Relaxed structures from a DFT study of interstitial Ta at the 30° Shockley partial in Si (Fd-3m)

They can include metastable forms and reference structures, such as a clean host or a free molecule. Learned potentials proposed many of the starting structures, and made any amorphous part.

The defect in the perfect supercell (Si576Ta, net moment 1 μB), relaxed in r2SCAN:
577
Lattice="20.0042 -18.8602 0 20.0042 18.8602 0 0 0 15.3993" pbc="T T T"
Si 20.007 -16.5 0
Si 22.229 -15.715 0
Si 15.559 -13.36 0
Si 22.229 -13.358 0
Si 17.782 -12.574 0
Si 24.452 -12.573 0.001
Si 11.114 -10.216 -0.001
Si 17.782 -10.216 0
Si 24.448 -10.215 0.001
Si 13.337 -9.431 0
Si 20.004 -9.43 0
Si 26.67 -9.421 0.012
Si 13.336 -7.073 0
Si 20.003 -7.073 -0.001
Si 26.666 -7.065 0.008
Si 8.892 -6.287 0
Si 15.559 -6.288 0
Si 22.225 -6.286 0.001
Si 28.884 -6.279 0.025
Si 8.892 -3.93 0
Si 15.559 -3.93 0
Si 22.226 -3.928 0
Si 28.887 -3.926 0.008
Si 35.574 -3.925 0.005
Si 4.446 -3.144 0
Si 11.114 -3.145 0
Si 17.782 -3.144 0
Si 24.448 -3.142 0.001
Si 31.11 -3.144 0.012
Si 4.445 -0.788 0
Si 11.114 -0.787 0
Si 17.782 -0.787 -0.001
Si 24.449 -0.784 0
Si 31.117 -0.784 0
Si 37.791 -0.781 0.001
Si 0.004 0.004 0
Si 6.667 -0.003 0
Si 13.337 -0.003 0
Si 20.004 0 0
Si 26.671 0.002 0
Si 33.342 -0.001 0.001
Si 6.666 2.353 0.001
Si 13.337 2.354 0.001
Si 20.004 2.358 -0.001
Si 26.672 2.359 -0.001
Si 33.341 2.357 0
Si 8.888 3.135 0.001
Si 22.227 3.145 -0.001
Si 28.894 3.144 0
Si 35.564 3.143 0
Si 8.892 5.49 0.005
Si 22.227 5.502 -0.001
Si 28.895 5.502 -0.001
Si 11.115 6.263 0
Si 24.45 6.288 -0.001
Si 31.118 6.286 0
Si 24.451 8.645 -0.001
Si 26.674 9.431 0
Si 20.008 11.789 0.001
Si 26.673 11.788 0
Si 15.581 12.582 -0.001
Si 22.229 12.574 0.001
Si 22.228 14.931 0
Si 17.79 15.724 0.002
Si 11.078 8.599 0.058
Si 13.351 9.423 0.102
Si 13.368 11.837 0.06
Si 18.894 -15.717 1.925
Si 18.893 -13.359 1.925
Si 25.563 -13.358 1.926
Si 14.448 -12.574 1.925
Si 21.116 -12.573 1.925
Si 14.448 -10.217 1.924
Si 21.115 -10.216 1.924
Si 27.779 -10.213 1.935
Si 10.004 -9.43 1.924
Si 16.67 -9.431 1.924
Si 23.337 -9.428 1.927
Si 29.993 -9.416 1.945
Si 10.003 -7.073 1.924
Si 16.67 -7.074 1.924
Si 23.332 -7.071 1.928
Si 29.996 -7.065 1.941
Si 12.225 -6.288 1.924
Si 18.892 -6.288 1.924
Si 25.552 -6.283 1.931
Si 32.211 -6.277 1.945
Si 5.558 -3.93 1.925
Si 12.226 -3.93 1.925
Si 18.893 -3.931 1.924
Si 25.558 -3.926 1.927
Si 32.225 -3.924 1.935
Si 7.78 -3.145 1.925
Si 14.448 -3.145 1.925
Si 21.114 -3.143 1.925
Si 27.778 -3.135 1.931
Si 34.451 -3.144 1.926
Si 1.114 -0.784 1.925
Si 7.78 -0.788 1.925
Si 14.448 -0.788 1.925
Si 21.115 -0.785 1.924
Si 27.78 -0.78 1.928
Si 34.453 -0.787 1.926
Si 3.336 0.001 1.925
Si 10.003 -0.004 1.926
Si 16.671 -0.002 1.924
Si 23.337 0.001 1.925
Si 30.005 0.002 1.926
Si 36.675 0 1.926
Si 3.336 2.359 1.926
Si 10.002 2.352 1.926
Si 16.671 2.355 1.923
Si 23.338 2.359 1.924
Si 30.006 2.359 1.924
Si 36.675 2.358 1.925
Si 5.558 3.144 1.925
Si 12.226 3.134 1.929
Si 18.892 3.144 1.923
Si 25.561 3.145 1.924
Si 32.229 3.144 1.925
Si 12.221 5.489 1.928
Si 18.892 5.502 1.922
Si 25.561 5.502 1.924
Si 32.23 5.501 1.925
Si 7.781 6.289 1.926
Si 14.447 6.26 1.92
Si 21.116 6.288 1.923
Si 27.784 6.288 1.924
Si 21.118 8.645 1.923
Si 27.786 8.645 1.924
Si 16.695 9.441 1.92
Si 23.341 9.431 1.924
Si 16.68 11.796 1.928
Si 23.34 11.788 1.925
Si 18.902 12.577 1.929
Si 25.563 12.574 1.925
Si 18.898 14.934 1.926
Si 21.12 15.719 1.926
Si 14.486 8.617 1.963
Si 15.559 -13.359 3.85
Si 22.227 -13.359 3.85
Si 17.782 -12.574 3.85
Si 11.114 -10.216 3.849
Si 17.781 -10.217 3.849
Si 13.337 -9.431 3.849
Si 20.003 -9.43 3.85
Si 13.336 -7.074 3.849
Si 8.893 -6.287 3.85
Si 15.558 -6.288 3.849
Si 8.892 -3.93 3.85
Si 15.559 -3.931 3.849
Si 17.781 -3.146 3.849
Si 17.782 -0.789 3.848
Si 6.669 0 3.85
Si 20.004 0 3.849
Si 20.005 2.358 3.848
Si 33.341 2.358 3.85
Si 8.892 3.142 3.85
Si 15.56 3.137 3.85
Si 22.227 3.145 3.848
Si 28.894 3.145 3.85
Si 22.227 5.502 3.848
Si 28.895 5.502 3.849
Si 11.111 6.288 3.849
Si 17.783 6.287 3.848
Si 24.45 6.288 3.849
Si 31.118 6.287 3.85
Si 24.453 8.645 3.848
Si 13.324 9.439 3.846
Si 20.011 9.432 3.85
Si 26.675 9.431 3.849
Si 26.675 11.788 3.85
Si 15.557 12.576 3.85
Si 20.005 -16.503 3.85
Si 22.227 -15.717 3.85
Si 24.45 -12.573 3.85
Si 24.443 -10.215 3.853
Si 26.663 -9.428 3.855
Si 20.001 -7.073 3.851
Si 26.666 -7.07 3.853
Si 22.221 -6.286 3.852
Si 28.887 -6.281 3.859
Si 22.225 -3.928 3.85
Si 28.891 -3.923 3.853
Si 35.564 -3.927 3.851
Si 4.448 -3.143 3.85
Si 11.115 -3.145 3.85
Si 24.447 -3.141 3.851
Si 31.113 -3.134 3.855
Si 4.447 -0.785 3.85
Si 11.115 -0.788 3.85
Si 24.448 -0.783 3.85
Si 31.115 -0.779 3.853
Si 37.787 -0.785 3.85
Si 0.001 0 3.85
Si 13.338 -0.005 3.852
Si 26.67 0.006 3.852
Si 33.34 0.001 3.85
Si 6.669 2.357 3.85
Si 13.337 2.352 3.853
Si 26.671 2.362 3.85
Si 35.563 3.144 3.85
Si 8.89 5.5 3.851
Si 15.562 5.494 3.852
Si 11.105 8.647 3.856
Si 17.79 8.645 3.851
Si 13.331 11.796 3.856
Si 20.01 11.79 3.853
Si 22.232 12.574 3.852
Si 22.23 14.932 3.851
Si 17.783 15.718 3.85
Si 18.893 -15.717 5.775
Si 18.893 -13.36 5.775
Si 25.561 -13.359 5.775
Si 14.448 -12.574 5.775
Si 21.116 -12.573 5.775
Si 14.447 -10.217 5.774
Si 21.112 -10.216 5.776
Si 27.78 -10.214 5.775
Si 10.004 -9.43 5.774
Si 16.67 -9.431 5.774
Si 23.333 -9.429 5.777
Si 30.002 -9.428 5.781
Si 10.003 -7.073 5.775
Si 16.668 -7.074 5.775
Si 23.334 -7.071 5.776
Si 30.004 -7.07 5.779
Si 12.226 -6.288 5.775
Si 18.889 -6.288 5.774
Si 25.555 -6.284 5.777
Si 32.226 -6.283 5.781
Si 5.559 -3.929 5.775
Si 12.226 -3.931 5.775
Si 18.892 -3.93 5.774
Si 25.558 -3.927 5.776
Si 32.227 -3.926 5.775
Si 7.782 -3.143 5.775
Si 14.449 -3.147 5.775
Si 21.113 -3.142 5.774
Si 27.78 -3.138 5.777
Si 34.451 -3.142 5.775
Si 1.113 -0.786 5.775
Si 7.781 -0.786 5.775
Si 14.449 -0.79 5.775
Si 21.114 -0.785 5.774
Si 27.781 -0.781 5.776
Si 34.452 -0.785 5.775
Si 3.335 0 5.775
Si 10.004 -0.001 5.775
Si 16.672 -0.006 5.773
Si 23.337 0.003 5.774
Si 30.003 0.006 5.777
Si 36.675 0 5.775
Si 3.335 2.358 5.775
Si 10.003 2.357 5.775
Si 16.674 2.35 5.772
Si 23.337 2.36 5.774
Si 30.005 2.361 5.776
Si 36.675 2.357 5.775
Si 5.558 3.144 5.775
Si 12.225 3.143 5.775
Si 18.894 3.143 5.774
Si 25.559 3.148 5.774
Si 32.229 3.144 5.775
Si 12.222 5.502 5.775
Si 18.895 5.501 5.773
Si 25.56 5.504 5.774
Si 32.23 5.501 5.775
Si 7.779 6.288 5.775
Si 14.445 6.285 5.772
Si 21.118 6.287 5.774
Si 27.784 6.288 5.774
Si 14.449 8.644 5.76
Si 21.124 8.644 5.772
Si 27.786 8.645 5.774
Si 16.671 9.434 5.772
Si 23.345 9.431 5.773
Si 16.669 11.791 5.775
Si 23.343 11.789 5.775
Si 18.894 12.575 5.775
Si 25.565 12.574 5.775
Si 18.894 14.932 5.775
Si 21.117 15.717 5.775
Si 20.005 -16.503 7.7
Si 22.228 -15.717 7.7
Si 15.559 -13.36 7.7
Si 22.228 -13.359 7.7
Si 17.782 -12.574 7.7
Si 24.45 -12.572 7.7
Si 11.115 -10.216 7.699
Si 17.779 -10.217 7.7
Si 24.448 -10.215 7.699
Si 13.337 -9.431 7.7
Si 20 -9.43 7.699
Si 26.67 -9.428 7.698
Si 13.336 -7.074 7.7
Si 20 -7.073 7.699
Si 26.668 -7.07 7.7
Si 8.893 -6.287 7.7
Si 15.558 -6.288 7.7
Si 22.221 -6.286 7.699
Si 28.89 -6.283 7.701
Si 8.892 -3.93 7.7
Si 15.559 -3.931 7.7
Si 22.224 -3.928 7.699
Si 28.892 -3.925 7.7
Si 35.564 -3.928 7.699
Si 4.448 -3.143 7.699
Si 11.115 -3.145 7.699
Si 17.782 -3.145 7.699
Si 24.445 -3.14 7.699
Si 31.115 -3.141 7.699
Si 4.447 -0.785 7.7
Si 11.115 -0.788 7.699
Si 17.782 -0.788 7.699
Si 24.448 -0.783 7.699
Si 31.116 -0.784 7.699
Si 37.787 -0.786 7.7
Si 0.001 0 7.7
Si 6.669 0 7.7
Si 13.338 -0.003 7.699
Si 20.004 0 7.699
Si 26.669 0.006 7.699
Si 33.34 0 7.7
Si 6.669 2.357 7.7
Si 13.337 2.354 7.699
Si 20.004 2.358 7.699
Si 26.671 2.362 7.699
Si 33.34 2.357 7.7
Si 8.892 3.143 7.7
Si 15.562 3.134 7.694
Si 22.227 3.145 7.699
Si 28.893 3.148 7.699
Si 35.563 3.143 7.7
Si 8.891 5.501 7.699
Si 15.564 5.49 7.69
Si 22.227 5.502 7.7
Si 28.895 5.504 7.699
Si 11.113 6.288 7.702
Si 17.784 6.286 7.699
Si 24.45 6.289 7.7
Si 31.118 6.287 7.699
Si 11.105 8.645 7.705
Si 17.794 8.644 7.69
Si 24.453 8.646 7.699
Si 13.323 9.44 7.671
Si 20.014 9.432 7.695
Si 26.675 9.431 7.699
Si 13.332 11.796 7.706
Si 20.008 11.789 7.699
Si 26.675 11.788 7.7
Si 15.558 12.575 7.703
Si 22.23 12.574 7.699
Si 22.23 14.932 7.699
Si 17.783 15.717 7.7
Si 14.498 8.609 9.534
Si 18.893 -15.717 9.624
Si 18.893 -13.36 9.624
Si 25.564 -13.358 9.624
Si 14.448 -12.574 9.624
Si 21.115 -12.574 9.624
Si 14.447 -10.216 9.625
Si 21.112 -10.216 9.623
Si 27.787 -10.215 9.618
Si 10.004 -9.43 9.624
Si 16.67 -9.431 9.625
Si 23.333 -9.429 9.621
Si 30.007 -9.418 9.631
Si 10.003 -7.073 9.625
Si 16.67 -7.074 9.625
Si 23.332 -7.071 9.622
Si 29.999 -7.067 9.623
Si 12.225 -6.288 9.625
Si 18.892 -6.287 9.625
Si 25.552 -6.283 9.62
Si 32.218 -6.291 9.632
Si 5.558 -3.929 9.624
Si 12.226 -3.93 9.624
Si 18.892 -3.93 9.624
Si 25.556 -3.925 9.622
Si 32.23 -3.932 9.619
Si 7.781 -3.144 9.624
Si 14.448 -3.145 9.624
Si 21.114 -3.143 9.624
Si 27.777 -3.135 9.621
Si 34.452 -3.146 9.625
Si 1.113 -0.785 9.624
Si 7.78 -0.787 9.624
Si 14.448 -0.788 9.624
Si 21.115 -0.785 9.624
Si 27.78 -0.78 9.622
Si 34.452 -0.788 9.624
Si 3.336 0.001 9.624
Si 10.003 -0.003 9.624
Si 16.671 -0.002 9.623
Si 23.337 0.002 9.624
Si 30.003 0.005 9.621
Si 36.675 -0.001 9.625
Si 3.336 2.358 9.624
Si 10.004 2.354 9.623
Si 16.671 2.355 9.623
Si 23.338 2.359 9.624
Si 30.005 2.361 9.623
Si 36.675 2.357 9.624
Si 5.559 3.144 9.625
Si 12.226 3.139 9.624
Si 18.892 3.144 9.624
Si 25.56 3.145 9.625
Si 32.229 3.144 9.624
Si 12.22 5.496 9.626
Si 18.892 5.502 9.626
Si 25.561 5.502 9.624
Si 32.229 5.501 9.624
Si 7.783 6.288 9.625
Si 14.45 6.256 9.62
Si 21.116 6.288 9.624
Si 27.784 6.288 9.625
Si 21.119 8.646 9.623
Si 27.785 8.645 9.624
Si 16.701 9.439 9.62
Si 23.341 9.431 9.623
Si 16.673 11.795 9.627
Si 23.34 11.789 9.624
Si 18.897 12.575 9.624
Si 25.562 12.574 9.624
Si 18.897 14.932 9.624
Si 21.119 15.718 9.624
Si 13.412 9.376 11.425
Si 20.005 -16.502 11.549
Si 22.228 -15.717 11.549
Si 15.559 -13.359 11.549
Si 22.228 -13.359 11.549
Si 17.782 -12.574 11.549
Si 24.451 -12.574 11.548
Si 11.114 -10.216 11.549
Si 17.782 -10.216 11.55
Si 24.442 -10.216 11.546
Si 13.336 -9.431 11.55
Si 20.004 -9.43 11.549
Si 26.66 -9.419 11.527
Si 13.336 -7.073 11.55
Si 20.003 -7.073 11.55
Si 26.664 -7.064 11.544
Si 8.892 -6.287 11.549
Si 15.559 -6.287 11.549
Si 22.225 -6.286 11.55
Si 28.883 -6.278 11.533
Si 8.892 -3.93 11.549
Si 15.559 -3.93 11.549
Si 22.226 -3.928 11.549
Si 28.885 -3.924 11.544
Si 35.57 -3.934 11.545
Si 4.447 -3.143 11.549
Si 11.114 -3.145 11.549
Si 17.781 -3.144 11.549
Si 24.448 -3.142 11.549
Si 31.104 -3.136 11.528
Si 4.447 -0.786 11.549
Si 11.114 -0.787 11.549
Si 17.782 -0.787 11.548
Si 24.448 -0.784 11.549
Si 31.115 -0.778 11.546
Si 37.788 -0.786 11.549
Si 0.002 0.001 11.549
Si 6.669 -0.001 11.549
Si 13.337 -0.002 11.549
Si 20.004 0 11.549
Si 26.671 0.002 11.55
Si 33.341 0 11.548
Si 6.67 2.356 11.549
Si 13.337 2.354 11.549
Si 20.004 2.358 11.549
Si 26.672 2.359 11.55
Si 33.341 2.358 11.549
Si 8.893 3.14 11.548
Si 15.559 3.14 11.548
Si 22.226 3.145 11.549
Si 28.894 3.144 11.549
Si 35.564 3.143 11.549
Si 8.898 5.497 11.545
Si 22.227 5.502 11.549
Si 28.895 5.502 11.549
Si 24.45 6.288 11.549
Si 31.118 6.287 11.549
Si 11.134 8.633 11.524
Si 24.451 8.645 11.548
Si 20.009 9.432 11.548
Si 26.674 9.431 11.549
Si 13.353 11.771 11.525
Si 20.007 11.789 11.549
Si 26.673 11.788 11.549
Si 22.229 12.574 11.549
Si 22.229 14.932 11.549
Si 17.786 15.717 11.548
Si 15.56 5.497 11.554
Si 11.121 6.285 11.559
Si 17.78 6.288 11.55
Si 17.787 8.645 11.554
Si 15.563 12.568 11.56
Si 14.466 8.632 13.438
Si 18.895 -15.715 13.475
Si 18.895 -13.358 13.474
Si 25.558 -13.365 13.474
Si 14.448 -12.574 13.474
Si 21.117 -12.572 13.474
Si 14.448 -10.217 13.474
Si 21.116 -10.215 13.474
Si 27.724 -10.242 13.463
Si 10.003 -9.43 13.474
Si 16.67 -9.431 13.474
Si 23.338 -9.427 13.474
Si 29.905 -9.441 13.519
Si 10.003 -7.073 13.474
Si 16.67 -7.073 13.474
Si 23.338 -7.07 13.475
Si 29.942 -7.024 13.478
Si 12.225 -6.288 13.474
Si 18.892 -6.287 13.474
Si 25.561 -6.284 13.476
Si 32.203 -6.187 13.521
Si 5.558 -3.929 13.474
Si 12.225 -3.93 13.474
Si 18.893 -3.929 13.474
Si 25.558 -3.927 13.475
Si 32.237 -3.864 13.463
Si 7.78 -3.144 13.474
Si 14.448 -3.145 13.474
Si 21.115 -3.143 13.474
Si 27.782 -3.144 13.476
Si 34.479 -3.136 13.474
Si 1.113 -0.785 13.474
Si 7.78 -0.787 13.474
Si 14.448 -0.788 13.474
Si 21.115 -0.785 13.474
Si 27.782 -0.786 13.475
Si 34.457 -0.779 13.474
Si 3.335 -0.001 13.474
Si 10.002 -0.002 13.474
Si 16.671 -0.003 13.473
Si 23.337 0.001 13.474
Si 30.004 0 13.474
Si 36.68 0.004 13.474
Si 3.334 2.356 13.474
Si 10.002 2.354 13.475
Si 16.671 2.354 13.472
Si 23.338 2.359 13.474
Si 30.006 2.358 13.474
Si 36.677 2.36 13.474
Si 5.556 3.139 13.474
Si 12.225 3.138 13.475
Si 18.892 3.143 13.473
Si 25.56 3.145 13.474
Si 32.229 3.143 13.474
Si 12.224 5.491 13.477
Si 18.894 5.501 13.473
Si 25.561 5.502 13.474
Si 32.229 5.5 13.474
Si 7.784 6.261 13.474
Si 14.437 6.284 13.473
Si 21.116 6.288 13.473
Si 27.784 6.288 13.474
Si 21.12 8.646 13.472
Si 27.784 8.645 13.474
Si 16.67 9.441 13.473
Si 23.341 9.431 13.473
Ta 12.225 10.216 13.472
Si 16.679 11.792 13.477
Si 23.34 11.789 13.474
Si 18.898 12.576 13.475
Si 25.562 12.574 13.474
Si 18.896 14.933 13.475
Si 21.118 15.718 13.474
Si 15.56 3.139 15.396
Si 15.56 5.496 15.39
Si 17.781 6.288 15.396
Si 17.788 8.645 15.391
Si 20.009 9.431 15.397
